Relaxed surfaces of GaAlNa2Se4 (I-42m)

Miller indices refer to the conventional cell with roughly a = 7.5 Å, c = 6.3 Å. A slab's termination, or an adsorbate's site, needn't be the most stable one. Unless it was free, the lattice is the bulk crystal's, which may come from another functional.

A (110) slab (6 Al, 6 Ga, 12 Na and 24 Se atoms), relaxed in r2SCAN:
48
Lattice="6.3609 0 0 0 10.7897 0 0 0 31.0046" pbc="T T F"
Na 6.358 2.715 8.002
Na 6.358 8.074 8.002
Se 1.383 0 8.217
Se 4.948 5.395 8.209
Ga 3.062 0 10.006
Al 3.303 5.395 10.001
Al 6.269 0 10.147
Se 4.686 1.804 10.135
Se 1.701 3.592 10.12
Se 1.701 7.198 10.12
Se 4.686 8.986 10.135
Ga 0.097 5.395 10.151
Se 1.542 0 11.904
Se 4.795 5.395 11.9
Na -0.001 2.695 12.82
Na 3.18 2.702 12.797
Na -0.001 8.095 12.82
Na 3.18 8.088 12.797
Se 4.746 0 13.676
Se 1.59 5.395 13.676
Al 3.173 0 15.502
Ga 6.347 0 15.502
Se 1.594 1.824 15.502
Se 4.792 3.571 15.502
Al 0.014 5.395 15.502
Ga 3.188 5.395 15.502
Se 4.792 7.218 15.502
Se 1.594 8.966 15.502
Se 4.746 0 17.328
Se 1.59 5.395 17.329
Na -0.001 2.695 18.185
Na 3.18 2.702 18.207
Na -0.001 8.095 18.185
Na 3.18 8.088 18.207
Se 1.542 0 19.101
Se 4.795 5.395 19.105
Al 6.269 0 20.857
Se 4.686 1.804 20.87
Se 1.701 3.592 20.885
Ga 0.097 5.395 20.854
Se 1.701 7.198 20.885
Se 4.686 8.986 20.87
Ga 3.062 0 20.999
Al 3.303 5.395 21.004
Se 1.383 0 22.787
Se 4.948 5.395 22.795
Na 6.358 2.715 23.003
Na 6.358 8.074 23.003

A (110) slab (3 Al, 3 Ga, 6 Na and 12 Se atoms), relaxed in r2SCAN with the first 11 atoms held:
24
Lattice="6.2626 0 0 -3.0322 5.4795 0 0 0 30.1331" pbc="T T F"
Se 0.801 1.359 11.933
Na 3.939 1.37 12.805
Na -0.709 4.11 12.805
Se 2.416 4.099 13.676
Ga 0 0 15.502
Se 2.387 0.453 15.502
Se -0.759 2.308 15.502
Al 1.615 2.74 15.502
Se 2.416 4.099 17.328
Na 3.939 1.37 18.2
Na -0.709 4.11 18.2
Na 3.892 1.406 7.783
Na -0.654 4.086 7.783
Se 0.791 1.342 8.165
Al 0.019 0.033 10.107
Ga 1.604 2.72 10.118
Se 4.004 3.219 10.081
Se 0.878 5.061 10.081
Se 0.812 1.378 18.951
Al 0.017 0.029 20.826
Se 3.994 3.218 20.752
Se 0.882 5.053 20.752
Ga 1.62 2.748 20.852
Se 0.811 1.376 22.615

A (100) slab (3 Al, 3 Ga, 6 Na and 12 Se atoms), relaxed in r2SCAN:
24
Lattice="6.3609 0 0 0 7.6295 0 0 0 25.0318" pbc="T T F"
Se 1.605 1.405 7.328
Se 4.755 6.224 7.328
Ga 0 0 8.474
Al 3.18 0 8.493
Na 0 3.815 8.883
Na 3.18 3.815 8.943
Se 4.762 1.315 9.796
Se 1.599 6.314 9.796
Se 1.576 2.481 11.267
Se 4.785 5.149 11.267
Na 0 0 12.516
Na 3.18 0 12.516
Al 0 3.815 12.516
Ga 3.18 3.815 12.516
Se 4.785 2.481 13.764
Se 1.576 5.149 13.764
Se 1.599 1.315 15.236
Se 4.762 6.314 15.236
Na 0 3.815 16.148
Na 3.18 3.815 16.089
Al 3.18 0 16.539
Ga 0 0 16.558
Se 4.755 1.405 17.704
Se 1.605 6.224 17.704
